Relaxed point defects in HfTi2O6 (Pbcn)

Each is one defect in a periodic cell, named by the atoms that it adds and removes. Nearby atoms may have rearranged, and its site needn't be the most stable one. Unless it was free, the lattice is the bulk crystal's, which may come from another functional.

One O vacancy (Hf16O95Ti32), relaxed in r2SCAN:
143
Lattice="0 10.6579 0 0 -15.9868 -9.9611 -14.213 0 0" pbc="T T T"
O -8.335 -15.606 -9.856
O -8.324 -10.268 -9.85
O -12.99 -7.619 -9.853
O -13.051 -13.03 -9.735
O -5.962 -13.79 -9.636
O -1.128 -11.14 -9.634
O -5.966 -8.465 -9.644
O -1.128 -5.794 -9.637
O -10.809 -13.996 -9.255
O -10.819 -8.669 -9.253
O -10.504 -6.008 -9.251
O -10.457 -11.339 -9.232
Ti -2.376 -12.359 -9.03
Ti -4.712 -9.677 -9.042
Ti -2.396 -7.013 -9.033
Ti -4.709 -4.34 -9.03
Hf -0.021 -4.119 -8.773
Hf -7.11 -12.093 -8.722
Hf -0.001 -9.45 -8.725
Hf -7.119 -6.776 -8.733
Ti -11.826 -12.342 -8.389
Ti -9.513 -9.688 -8.414
Ti -11.82 -7.011 -8.411
Ti -9.498 -4.348 -8.417
O -3.694 -11.336 -8.204
O -3.402 -8.659 -8.202
O -3.704 -5.998 -8.2
O -3.374 -3.336 -8.192
O -13.099 -11.184 -7.762
O -8.255 -8.461 -7.813
O -13.045 -5.749 -7.814
O -8.248 -3.126 -7.81
O -5.87 -10.265 -7.593
O -1.236 -7.592 -7.587
O -5.86 -4.923 -7.579
O -1.121 -2.333 -7.62
O -8.337 -11.046 -7.352
O -12.985 -8.387 -7.369
O -8.327 -5.724 -7.365
O -1.163 -10.193 -7.15
O -5.97 -7.527 -7.152
O -1.134 -4.872 -7.154
O -5.962 -2.198 -7.149
O -10.523 -9.993 -6.758
O -10.823 -7.323 -6.755
O -10.485 -4.667 -6.772
O -10.846 -2.013 -6.751
Ti -4.722 -6.311 -6.551
Ti -4.708 -0.981 -6.554
Ti -2.407 -8.963 -6.542
Ti -2.383 -3.664 -6.541
Hf -7.119 -9.224 -6.242
Hf -14.21 -6.536 -6.235
Hf -7.11 -3.892 -6.233
Hf -0.057 -1.188 -6.181
Ti -11.829 -8.973 -5.911
Ti -9.504 -6.308 -5.927
Ti -11.799 -3.641 -5.943
Ti -9.512 -0.991 -5.922
O -3.405 -7.318 -5.711
O -3.701 -4.658 -5.705
O -3.38 -1.983 -5.725
O -3.72 0.679 -5.715
O -13.124 -4.819 -5.366
O -8.257 -7.529 -5.319
O -8.256 -2.201 -5.321
O -13.102 0.494 -5.307
O -5.874 -5.725 -5.098
O -1.236 -3.035 -5.103
O -5.876 -0.398 -5.101
O -1.237 2.281 -5.102
O -12.979 -7.578 -4.869
O -8.342 -4.938 -4.875
O -12.986 -2.254 -4.925
O -8.348 0.392 -4.876
O -1.153 -5.784 -4.659
O -5.965 -3.13 -4.659
O -5.978 2.197 -4.66
O -1.184 -0.43 -4.615
O -10.514 -5.991 -4.267
O -10.809 -3.318 -4.261
O -10.516 -0.661 -4.277
O -10.831 1.997 -4.251
Ti -4.716 -4.349 -4.055
Ti -4.731 0.981 -4.061
Ti -2.402 3.651 -4.061
Ti -2.419 -1.685 -4.044
Hf -0.014 -4.106 -3.745
Hf -7.112 -1.438 -3.74
Hf -0.019 1.249 -3.717
Hf -7.117 3.896 -3.741
Ti -11.826 -1.693 -3.462
Ti -9.509 -4.341 -3.432
Ti -9.504 0.984 -3.434
Ti -11.816 3.657 -3.42
O -3.4 -3.339 -3.218
O -3.725 -0.672 -3.214
O -3.41 1.994 -3.228
O -3.71 4.656 -3.217
O -8.245 -3.123 -2.833
O -13.081 -0.466 -2.849
O -8.258 2.204 -2.827
O -13.079 4.872 -2.836
O -1.235 -2.286 -2.612
O -5.884 0.391 -2.607
O -1.236 3.051 -2.621
O -5.871 5.72 -2.608
O -12.989 -3.061 -2.392
O -8.349 -0.392 -2.389
O -8.335 4.946 -2.378
O -13.008 2.302 -2.338
O -5.968 -2.201 -2.166
O -1.152 0.46 -2.152
O -5.968 3.127 -2.17
O -1.141 5.773 -2.155
O -10.83 -1.992 -1.781
O -10.508 0.669 -1.775
O -10.507 6.001 -1.773
O -10.844 3.342 -1.747
Ti -4.718 -0.991 -1.556
Ti -2.421 1.675 -1.582
Ti -4.712 4.338 -1.563
Ti -2.39 6.998 -1.562
Hf -14.201 -1.235 -1.269
Hf -7.113 1.438 -1.251
Hf -7.114 6.759 -1.263
Hf -14.203 4.072 -1.247
Ti -9.512 -0.995 -0.947
Ti -11.808 1.667 -0.927
Ti -9.502 4.346 -0.922
Ti -11.821 7.005 -0.942
O -3.717 0.669 -0.725
O -3.398 3.334 -0.721
O -3.709 5.997 -0.731
O -3.391 8.664 -0.731
O -13.067 0.432 -0.366
O -8.242 3.122 -0.34
O -13.048 5.751 -0.319
O -8.255 8.449 -0.345
O -1.253 2.261 -0.145
O -5.865 4.924 -0.115
O -1.237 7.58 -0.108
O -5.869 10.26 -0.107
